Relaxed crystal structures

Mn5Ga8 (R3m), relaxed in r2SCAN:
{"group": "R3m", "cell": {"a": 12.872, "c": 8.298}, "sites": [["Mn", "3a", 0, 0, 0], ["Mn", "9b", 0.0754, 0.9246, 0.7609], ["Mn", "9b", 0.1215, 0.8785, 0.0792], ["Mn", "9b", 0.2129, 0.7871, 0.6159], ["Ga", "3a", 0, 0, 0.5212], ["Ga", "9b", 0.1127, 0.8873, 0.4436], ["Ga", "9b", 0.2105, 0.7895, 0.2774], ["Ga", "9b", 0.2589, 0.7411, 0.9064], ["Ga", "18c", 0.0031, 0.3731, 0.5105]]}
